Relaxed structures from a DFT study of the reaction O-HfCl3* + O → O-HfOCl2* + Cl (ligand's substitution by a radical; following O-H* + HfCl4 → O-HfCl3* + HCl; the grafted Hf is bonded to one O and one OH of the surface) on α-cristobalite SiO2(101) with 4.9 single silanols per nm²

They can include metastable forms and reference structures, such as a clean host or a free molecule. Learned potentials proposed many of the starting structures, and made any amorphous part.

A slab (Cl2H15HfO65Si32, net moment 1 μB), relaxed in r2SCAN+rVV10 with the first 40 atoms held:
115
Lattice="12.8567 0 0 -2.0524 12.6918 0 0 0 25" pbc="T T F"
H 7.08 2.814 6
H 3.353 5.987 6
H -0.375 9.16 6
H 8.755 12.333 6
H 1.73 0.184 6.474
H 10.859 3.357 6.474
H 7.132 6.53 6.474
H 3.405 9.703 6.474
O 5.86 1.102 7.332
O 2.133 4.275 7.332
O 11.262 7.448 7.332
O 7.535 10.621 7.332
Si 6.589 2.542 7.355
Si 2.862 5.715 7.355
Si -0.866 8.888 7.355
Si 8.264 12.061 7.355
Si 2.254 0.295 7.843
O 9.267 0.518 7.774
Si 11.383 3.467 7.843
O 5.539 3.691 7.774
Si 7.656 6.64 7.843
O 1.812 6.864 7.774
Si 3.929 9.813 7.843
O 10.941 10.037 7.774
O 0 2.816 7.898
O 9.129 5.989 7.898
O 5.402 9.162 7.898
O 1.675 12.335 7.898
Si 5.232 0.017 8.345
O 2.383 1.84 8.29
Si 1.505 3.19 8.345
O 11.512 5.013 8.29
Si 10.634 6.363 8.345
O 7.785 8.186 8.29
Si 6.907 9.536 8.345
O 4.058 11.358 8.29
O 7.806 2.577 8.414
O 4.078 5.75 8.414
O 0.351 8.923 8.414
O 9.481 12.096 8.414
Si 9.108 1.722 8.847
Si 5.376 4.891 8.85
Si 1.65 8.062 8.849
O 10.408 2.677 8.863
O 6.678 5.847 8.863
O 2.949 9.024 8.864
Si 10.782 11.238 8.852
O -0.774 12.195 8.862
O 5.242 0.661 9.831
O 1.529 3.847 9.815
O 10.629 7.015 9.822
O 6.92 10.163 9.832
O 8.94 1.138 10.347
O 5.18 4.286 10.333
O 1.467 7.454 10.333
O 10.605 10.662 10.349
O 0.079 2.203 11.241
Si 4.559 0.445 11.273
Si 0.86 3.622 11.26
O 9.189 5.404 11.296
Si 9.983 6.815 11.287
O 5.451 8.554 11.319
Si 6.279 9.937 11.29
O 1.726 11.721 11.254
O 3.574 1.66 11.647
O -0.154 4.83 11.592
O 8.986 8.039 11.631
O 5.273 11.177 11.608
Si 9.452 1.4 11.862
Si 5.694 4.521 11.851
Si 1.958 7.671 11.86
Si -1.761 10.892 11.877
O 10.902 0.761 12.138
O 7.153 3.874 12.068
O 3.423 7.049 12.115
O -0.3 10.247 12.124
O 9.563 2.964 12.204
O 5.833 6.093 12.168
O 2.091 9.252 12.177
O -1.612 12.465 12.213
Si 1.249 10.617 12.344
O 5.736 0.436 12.403
Si 12.455 1.14 12.372
O 2.025 3.645 12.378
Si 8.677 4.309 12.381
O 11.172 6.829 12.381
Si 4.968 7.434 12.401
O 7.433 9.991 12.415
Si -0.383 5.949 12.748
Si 5.061 12.356 12.675
O 8.375 0.637 12.822
Si 3.351 2.814 12.776
O 4.643 3.781 12.835
O 0.903 6.932 12.833
Si 8.778 9.154 12.799
O 10.036 10.166 12.848
O -0.174 1.793 13.844
O 1.602 11.222 13.806
O 8.782 4.893 13.883
O 5.303 7.942 13.893
H 0.724 1.749 14.201
O 2.985 2.172 14.217
H 9.654 5.109 14.233
O -0.73 5.238 14.164
O 4.77 11.649 14.175
O 8.62 8.508 14.267
H -0.338 4.381 14.358
H 7.81 8.017 14.445
H 4.684 8.422 14.481
H 5.484 11.096 14.525
H 3.676 1.838 14.805
Hf 2.81 11.26 15.302
O 3.966 9.665 15.432
Cl 5.136 0.763 16.192
Cl 1.65 10.14 16.995

A slab (Cl2H15HfO65Si32, net moment 1 μB), relaxed in r2SCAN+rVV10 with the first 40 atoms held:
115
Lattice="12.8567 0 0 -2.0524 12.6918 0 0 0 25" pbc="T T F"
H 7.08 2.814 6
H 3.353 5.987 6
H -0.375 9.16 6
H 8.755 12.333 6
H 1.73 0.184 6.474
H 10.859 3.357 6.474
H 7.132 6.53 6.474
H 3.405 9.703 6.474
O 5.86 1.102 7.332
O 2.133 4.275 7.332
O 11.262 7.448 7.332
O 7.535 10.621 7.332
Si 6.589 2.542 7.355
Si 2.862 5.715 7.355
Si -0.866 8.888 7.355
Si 8.264 12.061 7.355
Si 2.254 0.295 7.843
O 9.267 0.518 7.774
Si 11.383 3.467 7.843
O 5.539 3.691 7.774
Si 7.656 6.64 7.843
O 1.812 6.864 7.774
Si 3.929 9.813 7.843
O 10.941 10.037 7.774
O 0 2.816 7.898
O 9.129 5.989 7.898
O 5.402 9.162 7.898
O 1.675 12.335 7.898
Si 5.232 0.017 8.345
O 2.383 1.84 8.29
Si 1.505 3.19 8.345
O 11.512 5.013 8.29
Si 10.634 6.363 8.345
O 7.785 8.186 8.29
Si 6.907 9.536 8.345
O 4.058 11.358 8.29
O 7.806 2.577 8.414
O 4.078 5.75 8.414
O 0.351 8.923 8.414
O 9.481 12.096 8.414
Si 9.103 1.717 8.848
Si 5.38 4.895 8.846
Si 10.774 11.24 8.847
O 10.408 2.67 8.864
O 6.682 5.847 8.866
Si 1.648 8.066 8.858
O 2.955 9.016 8.864
O -0.771 12.187 8.867
O 5.288 0.651 9.829
O 1.57 3.782 9.85
O 10.657 6.994 9.829
O 6.932 10.161 9.832
O 8.879 1.125 10.33
O 5.186 4.32 10.344
O 10.523 10.689 10.341
O 1.44 7.517 10.365
O 0.13 2.06 11.213
O 1.914 11.528 11.173
Si 4.684 0.28 11.27
Si 0.92 3.468 11.291
O 9.311 5.267 11.264
Si 10.055 6.704 11.298
O 5.562 8.447 11.273
Si 6.343 9.868 11.302
O 3.584 1.411 11.669
O -0.08 4.664 11.673
O 9.021 7.874 11.694
O 5.305 11.038 11.704
Si 9.432 1.288 11.841
Si 11.096 10.816 11.845
Si 5.736 4.486 11.856
Si 1.963 7.642 11.896
O -0.278 10.181 11.874
O 10.896 0.618 11.961
O 7.202 3.853 12.024
O 3.451 7.036 12.017
O 9.587 2.843 12.243
Si 12.409 1.033 12.33
O 5.802 6.022 12.328
Si 1.226 10.568 12.29
O -1.628 12.361 12.331
O 5.822 0.341 12.409
O 2.09 3.401 12.43
Si 8.742 4.216 12.363
O 11.259 6.707 12.375
Si 4.98 7.412 12.38
O 2.049 9.185 12.392
O 7.528 9.882 12.392
Si 3.465 2.625 12.707
O 8.412 0.525 12.83
O 4.706 3.634 12.789
Si -0.316 5.82 12.788
Si 8.839 9.033 12.822
O 10.133 10.003 12.841
Si 5.108 12.195 12.817
O 0.975 6.793 12.851
O 12.534 1.821 13.747
O 1.242 11.4 13.678
O 8.819 4.838 13.853
O 5.195 8.007 13.873
H 4.924 8.909 14.08
O 3.451 1.905 14.237
H 9.682 5.049 14.226
O -0.654 5.123 14.213
O 4.892 11.473 14.245
H -0.433 4.188 14.301
O 8.689 8.433 14.31
H -0.014 1.341 14.529
H 7.87 7.98 14.526
H 3.985 2.419 14.862
H 4.454 12.012 14.926
Hf 1.31 12.516 15.237
O 5.146 0.533 15.654
Cl 1.287 0.517 16.189
Cl 2.039 11.029 16.902

A slab (Cl2H15HfO65Si32, net moment 1 μB), relaxed in r2SCAN+rVV10 with the first 40 atoms held:
115
Lattice="12.8567 0 0 -2.0524 12.6918 0 0 0 22.5" pbc="T T F"
H 7.08 2.814 6
H 3.353 5.987 6
H -0.375 9.16 6
H 8.755 12.333 6
H 1.73 0.184 6.474
H 10.859 3.357 6.474
H 7.132 6.53 6.474
H 3.405 9.703 6.474
O 5.86 1.102 7.332
O 2.133 4.275 7.332
O 11.262 7.448 7.332
O 7.535 10.621 7.332
Si 6.589 2.542 7.355
Si 2.862 5.715 7.355
Si -0.866 8.888 7.355
Si 8.264 12.061 7.355
Si 2.254 0.295 7.843
O 9.267 0.518 7.774
Si 11.383 3.467 7.843
O 5.539 3.691 7.774
Si 7.656 6.64 7.843
O 1.812 6.864 7.774
Si 3.929 9.813 7.843
O 10.941 10.037 7.774
O 0 2.816 7.898
O 9.129 5.989 7.898
O 5.402 9.162 7.898
O 1.675 12.335 7.898
Si 5.232 0.017 8.345
O 2.383 1.84 8.29
Si 1.505 3.19 8.345
O 11.512 5.013 8.29
Si 10.634 6.363 8.345
O 7.785 8.186 8.29
Si 6.907 9.536 8.345
O 4.058 11.358 8.29
O 7.806 2.577 8.414
O 4.078 5.75 8.414
O 0.351 8.923 8.414
O 9.481 12.096 8.414
Si 9.108 1.722 8.847
Si 5.376 4.891 8.85
Si 1.65 8.062 8.849
O 10.408 2.677 8.863
O 6.678 5.847 8.863
O 2.949 9.024 8.864
Si 10.782 11.238 8.852
O -0.774 12.195 8.862
O 5.242 0.661 9.831
O 1.529 3.847 9.815
O 10.629 7.015 9.822
O 6.92 10.163 9.832
O 8.94 1.138 10.347
O 5.18 4.286 10.333
O 1.467 7.454 10.333
O 10.605 10.662 10.349
O 0.079 2.203 11.241
Si 4.559 0.445 11.273
Si 0.86 3.622 11.26
O 9.189 5.404 11.296
Si 9.983 6.815 11.287
O 5.451 8.554 11.319
Si 6.279 9.937 11.29
O 1.726 11.722 11.254
O 3.574 1.66 11.647
O -0.154 4.83 11.592
O 8.986 8.039 11.631
O 5.273 11.177 11.608
Si 9.452 1.4 11.862
Si 5.694 4.521 11.851
Si 1.958 7.671 11.86
Si -1.761 10.892 11.877
O 10.902 0.761 12.138
O 7.153 3.874 12.068
O 3.423 7.049 12.115
O -0.3 10.247 12.124
O 9.563 2.964 12.204
O 5.833 6.093 12.168
O 2.091 9.252 12.177
O -1.612 12.465 12.213
Si 1.249 10.617 12.344
O 5.736 0.436 12.403
Si 12.455 1.14 12.372
O 2.025 3.645 12.378
Si 8.677 4.31 12.381
O 11.172 6.829 12.381
Si 4.968 7.434 12.401
O 7.433 9.991 12.415
Si -0.383 5.949 12.748
Si 5.061 12.356 12.675
O 8.375 0.637 12.821
Si 3.351 2.814 12.776
O 4.643 3.781 12.835
O 0.903 6.932 12.833
Si 8.778 9.154 12.799
O 10.036 10.166 12.848
O -0.174 1.793 13.844
O 1.602 11.222 13.806
O 8.782 4.893 13.883
O 5.303 7.942 13.893
H 0.724 1.749 14.201
O 2.985 2.172 14.217
H 9.654 5.109 14.233
O -0.73 5.238 14.164
O 4.77 11.649 14.175
O 8.62 8.508 14.267
H -0.338 4.381 14.358
H 7.81 8.017 14.445
H 4.684 8.422 14.481
H 5.484 11.096 14.525
H 3.676 1.838 14.805
Hf 2.81 11.26 15.302
O 3.966 9.665 15.432
Cl 5.136 0.763 16.192
Cl 1.649 10.14 16.995

A slab (Cl2H15HfO65Si32, net moment 1 μB), relaxed in r2SCAN+rVV10 with the first 40 atoms held:
115
Lattice="12.8567 0 0 -2.0524 12.6918 0 0 0 22.5" pbc="T T F"
H 7.08 2.814 6
H 3.353 5.987 6
H -0.375 9.16 6
H 8.755 12.333 6
H 1.73 0.184 6.474
H 10.859 3.357 6.474
H 7.132 6.53 6.474
H 3.405 9.703 6.474
O 5.86 1.102 7.332
O 2.133 4.275 7.332
O 11.262 7.448 7.332
O 7.535 10.621 7.332
Si 6.589 2.542 7.355
Si 2.862 5.715 7.355
Si -0.866 8.888 7.355
Si 8.264 12.061 7.355
Si 2.254 0.295 7.843
O 9.267 0.518 7.774
Si 11.383 3.467 7.843
O 5.539 3.691 7.774
Si 7.656 6.64 7.843
O 1.812 6.864 7.774
Si 3.929 9.813 7.843
O 10.941 10.037 7.774
O 0 2.816 7.898
O 9.129 5.989 7.898
O 5.402 9.162 7.898
O 1.675 12.335 7.898
Si 5.232 0.017 8.345
O 2.383 1.84 8.29
Si 1.505 3.19 8.345
O 11.512 5.013 8.29
Si 10.634 6.363 8.345
O 7.785 8.186 8.29
Si 6.907 9.536 8.345
O 4.058 11.358 8.29
O 7.806 2.577 8.414
O 4.078 5.75 8.414
O 0.351 8.923 8.414
O 9.481 12.096 8.414
Si 9.103 1.717 8.848
Si 5.38 4.895 8.846
Si 10.774 11.24 8.847
O 10.408 2.67 8.864
O 6.682 5.847 8.866
Si 1.648 8.066 8.858
O 2.955 9.016 8.864
O -0.771 12.187 8.867
O 5.288 0.651 9.829
O 1.57 3.782 9.85
O 10.657 6.994 9.829
O 6.932 10.161 9.832
O 8.879 1.125 10.33
O 5.186 4.32 10.344
O 10.523 10.689 10.341
O 1.44 7.517 10.365
O 0.13 2.061 11.213
O 1.914 11.528 11.173
Si 4.684 0.28 11.27
Si 0.92 3.468 11.291
O 9.311 5.267 11.264
Si 10.055 6.705 11.298
O 5.562 8.447 11.273
Si 6.343 9.868 11.302
O 3.584 1.411 11.669
O -0.08 4.664 11.673
O 9.021 7.874 11.694
O 5.305 11.038 11.704
Si 9.432 1.288 11.841
Si 11.096 10.816 11.845
Si 5.736 4.486 11.856
Si 1.963 7.642 11.896
O -0.278 10.181 11.874
O 10.896 0.618 11.96
O 7.202 3.853 12.024
O 3.451 7.036 12.017
O 9.588 2.843 12.243
Si 12.409 1.033 12.33
O 5.803 6.022 12.328
Si 1.226 10.568 12.29
O -1.627 12.361 12.331
O 5.823 0.342 12.409
O 2.09 3.401 12.43
Si 8.742 4.216 12.363
O 11.259 6.708 12.375
Si 4.98 7.412 12.38
O 2.049 9.185 12.392
O 7.528 9.882 12.392
Si 3.465 2.625 12.707
O 8.412 0.525 12.83
O 4.707 3.634 12.79
Si -0.316 5.82 12.788
Si 8.84 9.033 12.822
O 10.133 10.003 12.841
Si 5.108 12.196 12.817
O 0.975 6.793 12.851
O 12.534 1.821 13.747
O 1.242 11.4 13.678
O 8.819 4.839 13.853
O 5.195 8.007 13.873
H 4.924 8.909 14.08
O 3.451 1.905 14.237
H 9.682 5.049 14.225
O -0.654 5.123 14.213
O 4.892 11.474 14.245
H -0.433 4.188 14.301
O 8.69 8.433 14.31
H -0.014 1.341 14.529
H 7.87 7.98 14.526
H 3.984 2.419 14.862
H 4.454 12.012 14.926
Hf 1.31 12.516 15.237
O 5.146 0.533 15.654
Cl 1.287 0.517 16.189
Cl 2.04 11.029 16.902
